Relaxed crystal structures

TlCNO (Ima2), relaxed in r2SCAN+rVV10:
{"group": "Ima2", "cell": {"a": 7.053, "b": 6.223, "c": 6.234}, "sites": [["Tl", "4a", 0, 0, 0], ["C", "4b", 0.25, 0.12, 0.6372], ["N", "4b", 0.25, -0.0124, 0.5016], ["O", "4b", 0.25, 0.8468, 0.3585]]}

Hg(CNO)2 (R-3m), relaxed in r2SCAN+rVV10:
{"group": "R-3m", "cell": {"a": 5.355, "c": 13.194}, "sites": [["Hg", "3a", 0, 0, 0], ["C", "6c", 0, 0, 0.1515], ["N", "6c", 0, 0, 0.2396], ["O", "6c", 0, 0, 0.3323]]}

TaO2(CNO) (P4mm), relaxed in r2SCAN+rVV10:
{"group": "P4mm", "cell": {"a": 3.852, "c": 6.673}, "sites": [["Ta", "1a", 0, 0, 0], ["O", "2c", 0.5, 0, 0.0128], ["C", "1a", 0, 0, 0.3323], ["N", "1a", 0, 0, 0.5061], ["O", "1a", 0, 0, 0.691]]}

TaO2(CNO) (C2/m), relaxed in r2SCAN+rVV10:
{"group": "C2/m", "cell": {"a": 12.278, "b": 5.489, "c": 5.249, "beta": 99.16}, "sites": [["Ta", "2a", 0, 0, 0], ["Ta", "2d", 0, 0.5, 0.5], ["C", "4i", 0.1764, 0, 0.2019], ["N", "4i", 0.255, 0, 0.3564], ["O", "4i", 0.3338, 0, 0.541], ["O", "8j", 0.9703, 0.2505, 0.238]]}

TaO2(CNO) (C2), relaxed in r2SCAN+rVV10:
{"group": "C2", "cell": {"a": 12.278, "b": 5.498, "c": 5.249, "beta": 99.21}, "sites": [["Ta", "2a", 0, 0.0193, 0], ["Ta", "2b", 0, 0.52, 0.5], ["C", "4c", 0.1763, 0.0082, 0.2026], ["N", "4c", 0.255, 0.0077, 0.357], ["O", "4c", 0.3339, 0.0078, 0.5414], ["O", "4c", 0.9704, 0.2528, 0.2421], ["O", "4c", 0.9699, 0.7519, 0.2337]]}

NbO2(CNO) (C2), relaxed in r2SCAN+rVV10:
{"group": "C2", "cell": {"a": 12.282, "b": 5.564, "c": 5.246, "beta": 98.91}, "sites": [["Nb", "2a", 0, 0.034, 0], ["Nb", "2b", 0, 0.536, 0.5], ["C", "4c", 0.1766, 0.0045, 0.2064], ["N", "4c", 0.2547, 0.0028, 0.362], ["O", "4c", 0.3336, 0.0022, 0.5451], ["O", "4c", 0.97, 0.2458, 0.2436], ["O", "4c", 0.9682, 0.7446, 0.2318]]}

NbO2(CNO) (P1), relaxed in r2SCAN+rVV10:
{"group": "P1", "cell": {"a": 6.837, "b": 5.536, "c": 5.244, "alpha": 90.5, "beta": 98.02, "gamma": 63.81}, "sites": [["Nb", "1a", 0, 0.034, 0], ["Nb", "1a", -0.0054, 0.5404, 0.507], ["C", "1a", 0.3528, 0.8217, 0.2088], ["C", "1a", 0.6438, 0.1908, 0.8064], ["N", "1a", 0.5071, 0.7465, 0.3663], ["N", "1a", 0.4876, 0.2638, 0.6517], ["O", "1a", 0.6628, 0.6724, 0.5511], ["O", "1a", 0.3306, 0.3366, 0.4691], ["O", "1a", 0.9449, 0.2988, 0.2304], ["O", "1a", 0.0591, 0.1933, 0.7421], ["O", "1a", 0.9327, 0.8064, 0.2673], ["O", "1a", 0.056, 0.6922, 0.8015]]}

AlO(CNO) (Pmmn), relaxed in r2SCAN+D4:
{"group": "Pmmn", "origin": 2, "cell": {"a": 3.61, "b": 3.032, "c": 11.366}, "sites": [["Al", "2b", 0.25, 0.75, 0.0737], ["O", "2a", 0.25, 0.25, 0.9616], ["C", "2a", 0.25, 0.25, 0.2014], ["N", "2a", 0.25, 0.25, 0.3061], ["O", "2a", 0.25, 0.25, 0.4097]]}

Ti2O3(CNO)2 (P-1), relaxed in r2SCAN+D4:
{"group": "P-1", "cell": {"a": 6.487, "b": 3.676, "c": 6.442, "alpha": 80.76, "beta": 90.9, "gamma": 72.55}, "sites": [["Ti", "2i", 0.2902, 0.8526, 0.9876], ["O", "1a", 0, 0, 0], ["O", "2i", 0.6361, 0.6739, 0.0115], ["C", "2i", 0.2975, 0.8071, 0.3326], ["N", "2i", 0.2794, 0.8908, 0.4993], ["O", "2i", 0.2598, 0.0115, 0.6696]]}

Ti2O3(CNO)2 (P-1), relaxed in r2SCAN+rVV10:
{"group": "P-1", "cell": {"a": 6.481, "b": 3.676, "c": 6.431, "alpha": 80.32, "beta": 90.85, "gamma": 72.52}, "sites": [["Ti", "2i", 0.2905, 0.853, 0.9875], ["O", "1a", 0, 0, 0], ["O", "2i", 0.6362, 0.6734, 0.0127], ["C", "2i", 0.2979, 0.8051, 0.3334], ["N", "2i", 0.2794, 0.8925, 0.4994], ["O", "2i", 0.2598, 0.0165, 0.6686]]}

Zr2O3(CNO)2 (P-1), relaxed in r2SCAN+rVV10:
{"group": "P-1", "cell": {"a": 6.954, "b": 3.941, "c": 6.801, "alpha": 81.87, "beta": 91.18, "gamma": 73.1}, "sites": [["Zr", "2i", 0.2914, 0.8594, 0.9807], ["O", "1a", 0, 0, 0], ["O", "2i", 0.629, 0.6792, 0.0173], ["C", "2i", 0.3036, 0.8096, 0.3331], ["N", "2i", 0.2876, 0.8787, 0.4939], ["O", "2i", 0.2682, -0.0296, 0.6615]]}

Ti2O3(CNO)2 (P-1), relaxed in rev-vdW-DF2:
{"group": "P-1", "cell": {"a": 6.517, "b": 3.695, "c": 6.459, "alpha": 80.53, "beta": 91.26, "gamma": 72.49}, "sites": [["Ti", "2i", 0.2902, 0.8518, 0.9867], ["O", "1a", 0, 0, 0], ["O", "2i", 0.6364, 0.6732, 0.0124], ["C", "2i", 0.2988, 0.8067, 0.3308], ["N", "2i", 0.2783, 0.8929, 0.4976], ["O", "2i", 0.2558, 0.0175, 0.6672]]}

CuCNO (Cmcm), relaxed in r2SCAN+rVV10:
{"group": "Cmcm", "cell": {"a": 4.002, "b": 9.965, "c": 4.981}, "sites": [["Cu", "4a", 0, 0, 0], ["C", "4c", 0, 0.148, 0.25], ["N", "4c", 0, 0.2664, 0.25], ["O", "4c", 0, 0.3902, 0.25]]}

Ti2O3(CNO)2 (Cm), relaxed in r2SCAN+rVV10:
{"group": "Cm", "cell": {"a": 3.679, "b": 12.388, "c": 6.401, "beta": 100.44}, "sites": [["Ti", "4b", 0, 0.1454, 0.9875], ["O", "2a", 0.0131, 0, -0.01], ["O", "4b", -0.0119, 0.3183, -0.0093], ["C", "4b", 0.0454, 0.1421, 0.3347], ["N", "4b", 0.9602, 0.1436, 0.501], ["O", "4b", 0.8298, 0.1494, 0.667]]}

Ti2O3(CNO)2 (C2/m), relaxed in r2SCAN+rVV10:
{"group": "C2/m", "cell": {"a": 12.309, "b": 3.687, "c": 6.468, "beta": 98.56}, "sites": [["Ti", "4i", 0.1459, 0, 0.989], ["O", "2a", 0, 0, 0], ["O", "4i", 0.317, 0, -0.0013], ["C", "4i", 0.16, 0, 0.3307], ["N", "4i", 0.1379, 0, 0.4993], ["O", "4i", 0.1069, 0, 0.6733]]}
